Relaxed structures from a DFT study of CH3F adsorbed on Al-terminated RuAl(100)

They can include metastable forms and reference structures, such as a clean host or a free molecule. Learned potentials proposed many of the starting structures, and made any amorphous part.

A slab (Al48CFH3Ru36), relaxed in rev-vdW-DF2 with the first 48 atoms held:
89
Lattice="10.7907 0 0 -4.1503 9.9606 0 0 0 27.5" pbc="T T F"
Al 0 0 6
Al 4.15 0.83 6
Al 8.3 1.66 6
Al 1.66 2.49 6
Al 5.81 3.32 6
Al -0.83 4.15 6
Al 3.32 4.98 6
Al 7.471 5.81 6
Al 0.83 6.64 6
Al 4.98 7.471 6
Al -1.66 8.3 6
Al 2.49 9.131 6
Ru 2.075 0.415 7.496
Ru 6.225 1.245 7.496
Ru -0.415 2.075 7.496
Ru 3.735 2.905 7.496
Ru 7.886 3.735 7.496
Ru 1.245 4.565 7.496
Ru 5.395 5.395 7.496
Ru -1.245 6.225 7.496
Ru 2.905 7.056 7.496
Ru 7.055 7.886 7.496
Ru 0.415 8.716 7.496
Ru 4.565 9.546 7.496
Al 0 0 8.993
Al 4.15 0.83 8.993
Al 8.3 1.66 8.993
Al 1.66 2.49 8.993
Al 5.81 3.32 8.993
Al -0.83 4.15 8.993
Al 3.32 4.98 8.993
Al 7.471 5.81 8.993
Al 0.83 6.64 8.993
Al 4.98 7.471 8.993
Al -1.66 8.3 8.993
Al 2.49 9.131 8.993
Ru 2.075 0.415 10.489
Ru 6.225 1.245 10.489
Ru -0.415 2.075 10.489
Ru 3.735 2.905 10.489
Ru 7.886 3.735 10.489
Ru 1.245 4.565 10.489
Ru 5.395 5.395 10.489
Ru -1.245 6.225 10.489
Ru 2.905 7.056 10.489
Ru 7.055 7.886 10.489
Ru 0.415 8.716 10.489
Ru 4.565 9.546 10.489
Al -0.001 0.005 11.966
Al 4.149 0.831 11.965
Al 8.302 1.664 11.969
Al 1.659 2.491 11.969
Al 5.816 3.321 11.968
Al -0.832 4.151 11.975
Al 3.315 4.979 11.966
Al 7.474 5.808 11.969
Al 0.827 6.637 11.969
Al 4.98 7.47 11.964
Al -1.659 8.295 11.968
Al 2.49 9.13 11.965
Ru 2.077 0.412 13.529
Ru 6.224 1.243 13.525
Ru -0.415 2.081 13.54
Ru 3.739 2.905 13.529
Ru 1.239 4.563 13.54
Ru 5.389 5.395 13.524
Ru 2.907 7.057 13.527
Ru 7.053 7.892 13.524
Ru 0.416 8.718 13.525
Ru 4.565 9.543 13.527
Ru 7.893 3.737 13.551
Ru -1.244 6.218 13.551
Al -0.002 0.007 14.79
Al 4.15 0.83 14.792
Al 8.298 1.653 14.788
Al 1.665 2.487 14.788
Al 5.814 3.32 14.79
Al -0.823 4.145 14.846
Al 3.313 4.979 14.79
Al 7.456 5.82 14.777
Al 0.836 6.645 14.788
Al 4.981 7.47 14.791
Al -1.659 8.297 14.79
Al 2.49 9.13 14.791
F -0.758 4.101 17.042
H 8.1 4.324 17.683
H -1.671 5.824 17.671
C -1.705 4.753 17.904
H -1.381 4.541 18.928

A slab (Al48CFH3Ru36), relaxed in rev-vdW-DF2 with the first 48 atoms held:
89
Lattice="10.7907 0 0 -4.1503 9.9606 0 0 0 27.5" pbc="T T F"
Al 0 0 6
Al 4.15 0.83 6
Al 8.3 1.66 6
Al 1.66 2.49 6
Al 5.81 3.32 6
Al -0.83 4.15 6
Al 3.32 4.98 6
Al 7.471 5.81 6
Al 0.83 6.64 6
Al 4.98 7.471 6
Al -1.66 8.3 6
Al 2.49 9.131 6
Ru 2.075 0.415 7.496
Ru 6.225 1.245 7.496
Ru -0.415 2.075 7.496
Ru 3.735 2.905 7.496
Ru 7.886 3.735 7.496
Ru 1.245 4.565 7.496
Ru 5.395 5.395 7.496
Ru -1.245 6.225 7.496
Ru 2.905 7.056 7.496
Ru 7.055 7.886 7.496
Ru 0.415 8.716 7.496
Ru 4.565 9.546 7.496
Al 0 0 8.993
Al 4.15 0.83 8.993
Al 8.3 1.66 8.993
Al 1.66 2.49 8.993
Al 5.81 3.32 8.993
Al -0.83 4.15 8.993
Al 3.32 4.98 8.993
Al 7.471 5.81 8.993
Al 0.83 6.64 8.993
Al 4.98 7.471 8.993
Al -1.66 8.3 8.993
Al 2.49 9.131 8.993
Ru 2.075 0.415 10.489
Ru 6.225 1.245 10.489
Ru -0.415 2.075 10.489
Ru 3.735 2.905 10.489
Ru 7.886 3.735 10.489
Ru 1.245 4.565 10.489
Ru 5.395 5.395 10.489
Ru -1.245 6.225 10.489
Ru 2.905 7.056 10.489
Ru 7.055 7.886 10.489
Ru 0.415 8.716 10.489
Ru 4.565 9.546 10.489
Al 0 0.005 11.966
Al 4.149 0.831 11.965
Al 8.302 1.664 11.969
Al 1.659 2.491 11.969
Al 5.816 3.321 11.968
Al -0.832 4.151 11.975
Al 3.315 4.979 11.966
Al 7.474 5.808 11.969
Al 0.827 6.637 11.969
Al 4.98 7.47 11.964
Al -1.658 8.295 11.968
Al 2.49 9.13 11.965
Ru 2.077 0.412 13.529
Ru 6.224 1.243 13.525
Ru -0.415 2.081 13.54
Ru 3.739 2.905 13.529
Ru 1.239 4.563 13.541
Ru 5.389 5.395 13.524
Ru 2.907 7.057 13.527
Ru 7.053 7.892 13.524
Ru 0.416 8.718 13.526
Ru 4.565 9.543 13.527
Ru 7.893 3.737 13.552
Ru -1.244 6.218 13.551
Al -0.002 0.007 14.79
Al 4.15 0.83 14.792
Al 8.298 1.653 14.788
Al 1.665 2.487 14.788
Al 5.814 3.32 14.79
Al -0.822 4.146 14.846
Al 3.313 4.979 14.79
Al 7.457 5.82 14.777
Al 0.835 6.645 14.788
Al 4.981 7.47 14.791
Al -1.659 8.297 14.79
Al 2.49 9.13 14.791
F -0.751 4.103 17.041
H 8.09 4.218 17.659
H -1.752 5.762 17.705
C -1.739 4.684 17.907
H -1.419 4.457 18.929

A slab (Al48CFH3Ru36), relaxed in rev-vdW-DF2 with the first 48 atoms held:
89
Lattice="10.7907 0 0 -4.1503 9.9606 0 0 0 27.5" pbc="T T F"
Al 0 0 6
Al 4.15 0.83 6
Al 8.3 1.66 6
Al 1.66 2.49 6
Al 5.81 3.32 6
Al -0.83 4.15 6
Al 3.32 4.98 6
Al 7.471 5.81 6
Al 0.83 6.64 6
Al 4.98 7.471 6
Al -1.66 8.3 6
Al 2.49 9.131 6
Ru 2.075 0.415 7.496
Ru 6.225 1.245 7.496
Ru -0.415 2.075 7.496
Ru 3.735 2.905 7.496
Ru 7.886 3.735 7.496
Ru 1.245 4.565 7.496
Ru 5.395 5.395 7.496
Ru -1.245 6.225 7.496
Ru 2.905 7.056 7.496
Ru 7.055 7.886 7.496
Ru 0.415 8.716 7.496
Ru 4.565 9.546 7.496
Al 0 0 8.993
Al 4.15 0.83 8.993
Al 8.3 1.66 8.993
Al 1.66 2.49 8.993
Al 5.81 3.32 8.993
Al -0.83 4.15 8.993
Al 3.32 4.98 8.993
Al 7.471 5.81 8.993
Al 0.83 6.64 8.993
Al 4.98 7.471 8.993
Al -1.66 8.3 8.993
Al 2.49 9.131 8.993
Ru 2.075 0.415 10.489
Ru 6.225 1.245 10.489
Ru -0.415 2.075 10.489
Ru 3.735 2.905 10.489
Ru 7.886 3.735 10.489
Ru 1.245 4.565 10.489
Ru 5.395 5.395 10.489
Ru -1.245 6.225 10.489
Ru 2.905 7.056 10.489
Ru 7.055 7.886 10.489
Ru 0.415 8.716 10.489
Ru 4.565 9.546 10.489
Al 0.005 0.002 11.966
Al 4.152 0.829 11.975
Al 8.295 1.659 11.968
Al 1.661 2.489 11.969
Al 5.809 3.316 11.969
Al -0.829 4.149 11.965
Al 3.321 4.975 11.966
Al 7.47 5.81 11.965
Al 0.828 6.646 11.968
Al 4.98 7.471 11.964
Al -1.657 8.303 11.969
Al 2.486 9.133 11.969
Ru 2.081 0.417 13.54
Ru -0.419 2.075 13.529
Ru 3.736 2.899 13.54
Ru 7.887 3.737 13.525
Ru 1.243 4.569 13.529
Ru 5.396 5.397 13.527
Ru -1.246 6.223 13.525
Ru 2.907 7.049 13.524
Ru 7.053 7.884 13.527
Ru 4.572 9.546 13.524
Ru 6.218 1.243 13.551
Ru 0.414 8.723 13.551
Al 0.007 0.001 14.789
Al 4.142 0.835 14.846
Al 8.297 1.66 14.79
Al 1.655 2.493 14.788
Al 5.812 3.327 14.788
Al -0.83 4.15 14.792
Al 3.322 4.973 14.79
Al 7.47 5.81 14.791
Al 0.828 6.644 14.79
Al 4.979 7.471 14.791
Al -1.666 8.296 14.788
Al 2.504 9.121 14.777
F 4.068 0.876 17.04
H 6.001 0.695 17.692
H 0.864 9.134 17.674
C 5.024 0.245 17.907
H 4.689 0.45 18.929

A slab (Al48CFH3Ru36), relaxed in rev-vdW-DF2 with the first 48 atoms held:
89
Lattice="10.7907 0 0 -4.1503 9.9606 0 0 0 27.5" pbc="T T F"
Al 0 0 6
Al 4.15 0.83 6
Al 8.3 1.66 6
Al 1.66 2.49 6
Al 5.81 3.32 6
Al -0.83 4.15 6
Al 3.32 4.98 6
Al 7.471 5.81 6
Al 0.83 6.64 6
Al 4.98 7.471 6
Al -1.66 8.3 6
Al 2.49 9.131 6
Ru 2.075 0.415 7.496
Ru 6.225 1.245 7.496
Ru -0.415 2.075 7.496
Ru 3.735 2.905 7.496
Ru 7.886 3.735 7.496
Ru 1.245 4.565 7.496
Ru 5.395 5.395 7.496
Ru -1.245 6.225 7.496
Ru 2.905 7.056 7.496
Ru 7.055 7.886 7.496
Ru 0.415 8.716 7.496
Ru 4.565 9.546 7.496
Al 0 0 8.993
Al 4.15 0.83 8.993
Al 8.3 1.66 8.993
Al 1.66 2.49 8.993
Al 5.81 3.32 8.993
Al -0.83 4.15 8.993
Al 3.32 4.98 8.993
Al 7.471 5.81 8.993
Al 0.83 6.64 8.993
Al 4.98 7.471 8.993
Al -1.66 8.3 8.993
Al 2.49 9.131 8.993
Ru 2.075 0.415 10.489
Ru 6.225 1.245 10.489
Ru -0.415 2.075 10.489
Ru 3.735 2.905 10.489
Ru 7.886 3.735 10.489
Ru 1.245 4.565 10.489
Ru 5.395 5.395 10.489
Ru -1.245 6.225 10.489
Ru 2.905 7.056 10.489
Ru 7.055 7.886 10.489
Ru 0.415 8.716 10.489
Ru 4.565 9.546 10.489
Al 4.152 0.828 11.97
Al 8.299 1.657 11.969
Al 1.661 2.489 11.964
Al 5.811 3.316 11.967
Al -0.831 4.149 11.964
Al 3.32 4.987 11.968
Al 7.469 5.81 11.964
Al 0.833 6.645 11.968
Al 4.977 7.472 11.97
Al -1.654 8.303 11.968
Al 2.489 9.129 11.976
Al 6.636 9.959 11.967
Ru 2.071 0.415 13.527
Ru 6.226 1.24 13.541
Ru -0.413 2.076 13.527
Ru 3.733 2.909 13.528
Ru 7.886 3.737 13.528
Ru 1.245 4.561 13.522
Ru 5.397 5.392 13.526
Ru -1.249 6.223 13.522
Ru 7.06 7.885 13.528
Ru 4.56 9.544 13.541
Ru 2.905 7.063 13.551
Ru 0.422 8.718 13.551
Al 10.785 -0.001 14.789
Al 4.144 0.836 14.788
Al 8.303 1.664 14.787
Al 1.66 2.489 14.791
Al 5.812 3.315 14.789
Al -0.83 4.15 14.79
Al 3.319 4.985 14.79
Al 7.469 5.81 14.791
Al 0.822 6.628 14.777
Al 4.989 7.467 14.788
Al -1.656 8.301 14.79
Al 2.495 9.139 14.846
F 2.537 9.208 17.041
H 2.37 7.265 17.667
H 0.848 8.25 17.693
C 1.924 8.238 17.905
H 2.148 8.557 18.929

A slab (Al48CFH3Ru36), relaxed in rev-vdW-DF2 with the first 48 atoms held:
89
Lattice="10.7907 0 0 -4.1503 9.9606 0 0 0 27.5" pbc="T T F"
Al 0 0 6
Al 4.15 0.83 6
Al 8.3 1.66 6
Al 1.66 2.49 6
Al 5.81 3.32 6
Al -0.83 4.15 6
Al 3.32 4.98 6
Al 7.471 5.81 6
Al 0.83 6.64 6
Al 4.98 7.471 6
Al -1.66 8.3 6
Al 2.49 9.131 6
Ru 2.075 0.415 7.496
Ru 6.225 1.245 7.496
Ru -0.415 2.075 7.496
Ru 3.735 2.905 7.496
Ru 7.886 3.735 7.496
Ru 1.245 4.565 7.496
Ru 5.395 5.395 7.496
Ru -1.245 6.225 7.496
Ru 2.905 7.056 7.496
Ru 7.055 7.886 7.496
Ru 0.415 8.716 7.496
Ru 4.565 9.546 7.496
Al 0 0 8.993
Al 4.15 0.83 8.993
Al 8.3 1.66 8.993
Al 1.66 2.49 8.993
Al 5.81 3.32 8.993
Al -0.83 4.15 8.993
Al 3.32 4.98 8.993
Al 7.471 5.81 8.993
Al 0.83 6.64 8.993
Al 4.98 7.471 8.993
Al -1.66 8.3 8.993
Al 2.49 9.131 8.993
Ru 2.075 0.415 10.489
Ru 6.225 1.245 10.489
Ru -0.415 2.075 10.489
Ru 3.735 2.905 10.489
Ru 7.886 3.735 10.489
Ru 1.245 4.565 10.489
Ru 5.395 5.395 10.489
Ru -1.245 6.225 10.489
Ru 2.905 7.056 10.489
Ru 7.055 7.886 10.489
Ru 0.415 8.716 10.489
Ru 4.565 9.546 10.489
Al 4.151 0.829 11.965
Al 8.301 1.655 11.966
Al 1.66 2.49 11.965
Al 5.809 3.326 11.968
Al -0.83 4.15 11.964
Al 3.323 4.983 11.969
Al 7.467 5.813 11.969
Al 0.835 6.642 11.966
Al 4.982 7.469 11.975
Al -1.666 8.3 11.968
Al 2.492 9.13 11.969
Al 6.639 9.956 11.969
Ru 2.077 0.417 13.526
Ru 6.224 1.248 13.529
Ru -0.415 2.077 13.527
Ru 3.734 2.903 13.525
Ru 7.888 3.729 13.524
Ru 1.243 4.564 13.527
Ru -1.238 6.226 13.524
Ru 2.911 7.058 13.54
Ru 0.411 8.716 13.529
Ru 4.566 9.54 13.54
Ru 5.394 5.403 13.551
Ru 7.048 7.884 13.551
Al 0.002 0.007 14.788
Al 4.15 0.83 14.792
Al 8.302 1.653 14.789
Al 1.66 2.49 14.791
Al 5.809 3.324 14.79
Al -0.831 4.151 14.791
Al 3.314 4.976 14.788
Al 7.484 5.801 14.777
Al 0.837 6.642 14.79
Al 4.973 7.476 14.846
Al -1.664 8.3 14.79
Al 2.486 9.134 14.788
F 4.906 7.525 17.041
H 5.798 5.792 17.672
H 6.835 7.279 17.686
C 5.844 6.863 17.905
H 5.521 7.08 18.928
